Relaxed structures: Aem2 Ta3S2(010) on Fm-3m LiBr(100)

2 cells of Ta3S2(010) on 6 of LiBr(100), with [100] along [011]; the film is strained by +2.9% and +2.7% in the plane and −1.6% along its normal. The learned potential PET-MAD placed the film on the substrate, for up to three pairs of terminations. DFT then relaxed up to 6 Å on each side of the interface, with the rest of the substrate held and the rest of the film rigid, and the same atoms of each slab alone.

The interface (42 Br, 42 Li, 32 S and 48 Ta atoms), relaxed in r2SCAN+rVV10:
164
Lattice="7.6956 0 0 0 11.5434 0 0 0 48" pbc="T T F"
Br 1.925 1.92 6.545
Br 5.773 1.92 6.545
Br 1.925 5.768 6.545
Br 5.773 5.768 6.545
Br 1.925 9.615 6.545
Br 5.773 9.615 6.545
Li 0.002 0.001 6.78
Li 3.85 0.001 6.78
Li 0.002 3.849 6.78
Li 3.85 3.849 6.78
Li 0.002 7.697 6.78
Li 3.85 7.697 6.78
Li 1.936 1.931 9.258
Li 5.784 1.931 9.258
Br 0.002 3.845 9.342
Br 3.849 3.845 9.342
Li 1.936 5.779 9.258
Li 5.784 5.779 9.258
Br 0.002 7.692 9.342
Br 3.849 7.692 9.342
Li 1.936 9.627 9.258
Li 5.784 9.627 9.258
Br 0.002 11.54 9.342
Br 3.849 11.54 9.342
Li 0 0 12.025
Li 3.848 0 12.025
Br 1.924 1.924 12.025
Br 5.772 1.924 12.025
Li 0 3.848 12.025
Li 3.848 3.848 12.025
Br 1.924 5.772 12.025
Br 5.772 5.772 12.025
Li 0 7.696 12.025
Li 3.848 7.696 12.025
Br 1.924 9.62 12.025
Br 5.772 9.62 12.025
Br 0 0 14.746
Br 3.848 0 14.746
Li 1.924 1.924 14.746
Li 5.772 1.924 14.746
Br 0 3.848 14.746
Br 3.848 3.848 14.746
Li 1.924 5.772 14.746
Li 5.772 5.772 14.746
Br 0 7.696 14.746
Br 3.848 7.696 14.746
Li 1.924 9.62 14.746
Li 5.772 9.62 14.746
Li 0 0 17.467
Li 3.848 0 17.467
Br 1.924 1.924 17.467
Br 5.772 1.924 17.467
Li 0 3.848 17.467
Li 3.848 3.848 17.467
Br 1.924 5.772 17.467
Br 5.772 5.772 17.467
Li 0 7.696 17.467
Li 3.848 7.696 17.467
Br 1.924 9.62 17.467
Br 5.772 9.62 17.467
Br 3.87 0.016 20.165
Li 1.888 1.934 20.197
Br 3.854 3.847 20.158
Br 7.657 3.858 20.174
Li 1.917 5.774 20.2
Li 5.768 5.774 20.246
Br 3.878 7.688 20.175
Br 7.682 7.703 20.158
Li 1.96 9.618 20.195
Br 7.676 11.535 20.165
Li 5.782 1.931 20.25
Li 5.758 9.619 20.253
Li 3.852 3.837 22.715
Li 7.677 7.71 22.716
Li 3.856 0.051 22.764
Br 1.853 1.939 22.828
Li 7.679 3.882 22.848
Br 1.901 5.773 22.831
Li 3.848 7.667 22.842
Br 2.008 9.619 22.822
Li 7.689 11.505 22.756
Br 5.748 1.933 23.044
Br 5.8 9.619 23.042
Br 5.756 5.774 23.058
S 3.123 1.201 25.921
S 0.743 4.095 25.889
S 3.099 7.019 25.901
S 0.718 9.897 25.93
S 6.477 1.31 27.182
Ta 1.159 2.013 27.159
S 5.061 4.196 27.18
Ta 2.687 4.909 27.156
S 6.472 7.08 27.176
Ta 1.149 7.796 27.166
S 5.063 9.967 27.19
Ta 2.686 10.669 27.173
Ta 4.046 2.058 28.066
Ta 7.496 4.943 28.053
Ta 4.04 7.833 28.066
Ta 7.487 10.715 28.074
Ta 1.955 0.608 29.536
Ta 7.026 1.94 29.498
Ta 1.883 3.493 29.535
Ta 4.506 4.83 29.5
Ta 1.954 6.38 29.532
Ta 7.022 7.708 29.497
Ta 1.881 9.263 29.545
Ta 4.505 10.597 29.506
Ta 4.091 2.093 30.93
Ta 7.454 4.968 30.925
Ta 4.091 7.865 30.93
Ta 7.454 10.74 30.925
S 6.43 1.312 31.776
S 5.069 4.229 31.793
S 6.43 7.084 31.776
S 5.069 10 31.793
Ta 1.117 2.022 31.925
Ta 2.679 4.946 31.936
Ta 1.117 7.794 31.925
Ta 2.679 10.717 31.936
S 3.223 1.302 33.065
S 0.6 4.174 33.063
S 3.223 7.074 33.065
S 0.6 9.946 33.063
S 0.599 1.293 34.446
S 3.217 4.195 34.445
S 0.599 7.064 34.446
S 3.217 9.966 34.445
Ta 2.674 2.068 35.576
Ta 1.11 4.915 35.586
Ta 2.674 7.84 35.576
Ta 1.11 10.687 35.586
S 5.065 1.342 35.715
S 6.429 4.195 35.732
S 5.065 7.113 35.715
S 6.429 9.966 35.732
Ta 7.448 2.083 36.589
Ta 4.09 4.98 36.58
Ta 7.448 7.854 36.589
Ta 4.09 10.751 36.58
Ta 1.89 0.556 37.947
Ta 1.89 6.327 37.947
Ta 4.52 1.956 37.998
Ta 1.94 3.444 37.952
Ta 6.992 4.853 38.004
Ta 4.52 7.728 37.998
Ta 1.94 9.216 37.952
Ta 6.992 10.625 38.004
Ta 7.466 2.029 39.41
Ta 4.066 4.918 39.399
Ta 7.466 7.801 39.41
Ta 4.066 10.689 39.399
S 5.036 1.284 40.301
Ta 2.674 2.022 40.286
S 6.493 4.171 40.307
Ta 1.161 4.903 40.287
S 5.036 7.056 40.301
Ta 2.674 7.793 40.286
S 6.493 9.943 40.307
Ta 1.161 10.675 40.287
S 0.754 1.186 41.559
S 3.09 4.077 41.554
S 0.754 6.957 41.559
S 3.09 9.849 41.554

The strained slab of Aem2 Ta3S2(010) alone (32 S and 48 Ta atoms), relaxed in r2SCAN+rVV10:
80
Lattice="7.6956 0 0 0 11.5434 0 0 0 28.8" pbc="T T F"
S 3.087 1.235 6.539
S 0.751 4.122 6.537
S 3.087 7.007 6.539
S 0.751 9.893 6.537
S 6.472 1.322 7.829
Ta 1.153 2.031 7.807
S 5.061 4.209 7.836
Ta 2.684 4.915 7.808
S 6.472 7.094 7.829
Ta 1.153 7.803 7.807
S 5.061 9.981 7.836
Ta 2.684 10.687 7.808
Ta 4.034 2.071 8.707
Ta 7.497 4.955 8.704
Ta 4.034 7.843 8.707
Ta 7.497 10.727 8.704
Ta 7.022 1.949 10.144
Ta 7.022 7.721 10.144
Ta 1.952 0.62 10.179
Ta 1.881 3.504 10.185
Ta 4.503 4.84 10.151
Ta 1.952 6.391 10.179
Ta 1.881 9.276 10.185
Ta 4.503 10.612 10.151
Ta 4.089 2.104 11.575
Ta 7.453 4.979 11.57
Ta 4.089 7.875 11.575
Ta 7.453 10.751 11.57
S 6.428 1.323 12.421
S 5.067 4.239 12.438
S 6.428 7.095 12.421
S 5.067 10.011 12.438
Ta 1.115 2.033 12.57
Ta 2.677 4.956 12.581
Ta 1.115 7.805 12.57
Ta 2.677 10.728 12.581
S 3.222 1.313 13.71
S 0.599 4.184 13.708
S 3.222 7.085 13.71
S 0.599 9.956 13.708
S 0.597 1.303 15.091
S 3.216 4.205 15.09
S 0.597 7.075 15.091
S 3.216 9.977 15.09
Ta 2.673 2.079 16.221
Ta 1.109 4.926 16.231
Ta 2.673 7.851 16.221
Ta 1.109 10.697 16.231
S 5.064 1.352 16.36
S 6.427 4.205 16.377
S 5.064 7.124 16.36
S 6.427 9.977 16.377
Ta 7.447 2.093 17.233
Ta 4.089 4.99 17.224
Ta 7.447 7.865 17.233
Ta 4.089 10.762 17.224
Ta 1.889 0.566 18.592
Ta 4.519 1.967 18.643
Ta 1.939 3.455 18.597
Ta 6.99 4.864 18.649
Ta 1.889 6.338 18.592
Ta 4.519 7.738 18.643
Ta 1.939 9.227 18.597
Ta 6.99 10.636 18.649
Ta 4.065 4.928 20.044
Ta 4.065 10.7 20.044
Ta 7.464 2.04 20.055
Ta 7.464 7.812 20.055
S 5.034 1.294 20.946
Ta 2.672 2.032 20.931
Ta 1.159 4.913 20.932
S 5.034 7.066 20.946
Ta 2.672 7.804 20.931
Ta 1.159 10.685 20.932
S 6.492 4.182 20.952
S 6.492 9.954 20.952
S 0.753 1.196 22.204
S 3.088 4.088 22.199
S 0.753 6.968 22.204
S 3.088 9.859 22.199
